Relaxed structures: P6/mmm YGa2(10-11) on Fm-3m Au(111)

4 cells of YGa2(10-11) on 12 of Au(111), with [11-2-3] along [10-1]; the film is strained by −0.6% and −3.0% in the plane and +1.5% along its normal. The learned potential PET-MAD placed the film on the substrate, for up to three pairs of terminations. DFT then relaxed up to 6 Å on each side of the interface, with the rest of the substrate held and the rest of the film rigid, and the same atoms of each slab alone.

The interface (60 Au, 40 Ga and 20 Y atoms), relaxed in r2SCAN+rVV10:
120
Lattice="-5.8147 0 0 0 -15.107 0 0 0 38.4" pbc="T T F"
Au -5.813 -13.431 7.504
Au -2.906 -13.431 7.504
Au -4.359 -10.913 7.504
Au -1.452 -10.913 7.504
Au -5.813 -8.396 7.504
Au -2.906 -8.396 7.504
Au -4.359 -5.878 7.504
Au -1.452 -5.878 7.504
Au -5.813 -3.36 7.504
Au -2.906 -3.36 7.504
Au -4.359 -0.842 7.504
Au -1.452 -0.842 7.504
Au -4.361 -12.593 9.932
Au -1.454 -12.593 9.932
Au -2.907 -10.075 9.932
Au 0 -10.075 9.932
Au -4.361 -7.558 9.932
Au -1.454 -7.558 9.932
Au -2.907 -5.04 9.932
Au 0 -5.04 9.932
Au -4.361 -2.522 9.932
Au -1.454 -2.522 9.932
Au -2.907 -0.004 9.932
Au 0 -0.004 9.932
Au -4.361 -14.268 12.303
Au -1.454 -14.268 12.303
Au -2.907 -11.75 12.303
Au 0 -11.75 12.303
Au -4.361 -9.232 12.303
Au -1.454 -9.232 12.303
Au -2.907 -6.714 12.303
Au 0 -6.714 12.303
Au -4.361 -4.196 12.303
Au -1.454 -4.196 12.303
Au -2.907 -1.679 12.303
Au 0 -1.679 12.303
Au -4.333 -0.84 14.541
Au -0.01 -8.387 14.594
Au -0.122 -3.346 14.628
Au -2.79 -13.43 14.706
Au -1.297 -10.977 14.665
Au -4.216 -10.937 14.659
Au -2.959 -8.314 14.665
Au -1.565 -5.837 14.678
Au -3.038 -3.391 14.663
Au -1.416 -0.769 14.691
Au -5.695 -13.457 14.868
Au -4.466 -5.88 14.917
Au -3.814 -14.812 17.008
Au -5.072 -9.721 17.016
Au -2.207 -9.707 16.968
Au -1.023 -7.292 16.986
Au -4.997 -2.168 16.967
Au -2.05 -2.201 17.026
Au -0.458 -4.637 17.125
Au -3.479 -12.126 17.185
Au -0.455 -12.156 17.348
Au -3.263 -4.63 17.33
Au -0.922 -14.874 17.517
Au -3.906 -7.31 17.549
Ga -0.696 -8.989 19.081
Ga -3.563 -1.445 19.065
Ga -2.127 -12.829 19.178
Ga -4.994 -5.28 19.175
Y -4.833 -13.885 19.64
Y -3.421 -10.147 19.626
Y -1.92 -6.332 19.644
Y -0.479 -2.614 19.608
Ga -3.396 -3.673 20.047
Ga -1.924 -15.048 20.057
Ga -0.521 -11.22 20.055
Ga -4.858 -7.491 20.085
Ga -4.801 -11.774 21.841
Ga -3.32 -8.006 21.849
Ga -1.881 -4.218 21.844
Ga -0.4 -0.457 21.833
Y -1.886 -12.862 22.289
Y -0.435 -9.082 22.257
Y -4.786 -5.305 22.292
Y -3.334 -1.528 22.251
Ga -4.779 -13.943 22.811
Ga -3.333 -10.171 22.815
Ga -1.868 -6.387 22.81
Ga -0.414 -2.615 22.81
Ga -3.281 -14.499 24.587
Ga -1.827 -10.722 24.587
Ga -0.374 -6.945 24.587
Ga -4.735 -3.168 24.587
Y -4.726 -11.807 25.054
Y -3.272 -8.03 25.054
Y -1.819 -4.253 25.054
Y -0.365 -0.476 25.054
Ga -1.807 -12.894 25.525
Ga -0.353 -9.117 25.525
Ga -4.714 -5.34 25.525
Ga -3.26 -1.564 25.525
Ga -0.31 -13.444 27.306
Ga -4.671 -9.667 27.306
Ga -3.217 -5.89 27.306
Ga -1.764 -2.114 27.306
Y -3.238 -14.515 27.753
Y -1.784 -10.738 27.753
Y -0.331 -6.962 27.753
Y -4.692 -3.185 27.753
Ga -4.629 -11.847 28.278
Ga -3.175 -8.07 28.278
Ga -1.722 -4.293 28.278
Ga -0.268 -0.517 28.278
Ga -3.125 -12.391 30.165
Ga -1.671 -8.615 30.165
Ga -0.218 -4.838 30.165
Ga -4.579 -1.061 30.165
Y -0.199 -13.49 30.471
Y -4.56 -9.713 30.471
Y -3.106 -5.936 30.471
Y -1.652 -2.159 30.471
Ga -2.825 -14.668 30.911
Ga -1.372 -10.891 30.911
Ga -5.733 -7.114 30.911
Ga -4.279 -3.337 30.911

The strained slab of P6/mmm YGa2(10-11) alone (40 Ga and 20 Y atoms), relaxed in r2SCAN+rVV10:
60
Lattice="-5.8147 0 0 0 -15.107 0 0 0 25.6" pbc="T T F"
Ga -2.16 -12.754 6.916
Ga -0.707 -8.977 6.916
Ga -5.068 -5.2 6.916
Ga -3.614 -1.424 6.916
Y -4.802 -13.923 7.365
Y -3.349 -10.146 7.365
Y -1.895 -6.369 7.365
Y -0.442 -2.593 7.365
Ga -1.886 -15.021 7.689
Ga -0.431 -11.244 7.689
Ga -4.793 -7.467 7.689
Ga -3.339 -3.69 7.69
Ga -4.727 -11.794 9.545
Ga -3.274 -8.017 9.544
Ga -1.82 -4.24 9.545
Ga -0.366 -0.464 9.544
Y -1.804 -12.881 10.08
Y -0.351 -9.103 10.08
Y -4.712 -5.327 10.08
Y -3.258 -1.55 10.08
Ga -4.777 -13.939 10.578
Ga -3.323 -10.162 10.579
Ga -1.87 -6.385 10.579
Ga -0.416 -2.608 10.579
Ga -3.255 -14.495 12.336
Ga -1.802 -10.718 12.336
Ga -0.348 -6.942 12.336
Ga -4.709 -3.165 12.336
Y -4.701 -11.803 12.803
Y -3.247 -8.026 12.803
Y -1.793 -4.249 12.803
Y -0.34 -0.473 12.803
Ga -1.781 -12.89 13.275
Ga -0.328 -9.114 13.275
Ga -4.689 -5.337 13.275
Ga -3.235 -1.56 13.275
Ga -0.284 -13.44 15.056
Ga -4.645 -9.663 15.056
Ga -3.192 -5.887 15.056
Ga -1.738 -2.11 15.056
Y -3.213 -14.511 15.503
Y -1.759 -10.735 15.503
Y -0.305 -6.958 15.503
Y -4.666 -3.181 15.503
Ga -4.604 -11.843 16.027
Ga -3.15 -8.067 16.027
Ga -1.696 -4.29 16.027
Ga -0.243 -0.513 16.027
Ga -3.1 -12.388 17.914
Ga -1.646 -8.611 17.914
Ga -0.192 -4.834 17.914
Ga -4.553 -1.058 17.914
Y -0.173 -13.486 18.221
Y -4.534 -9.709 18.221
Y -3.081 -5.933 18.221
Y -1.627 -2.156 18.221
Ga -2.8 -14.664 18.661
Ga -1.346 -10.887 18.661
Ga -5.707 -7.11 18.661
Ga -4.253 -3.334 18.661
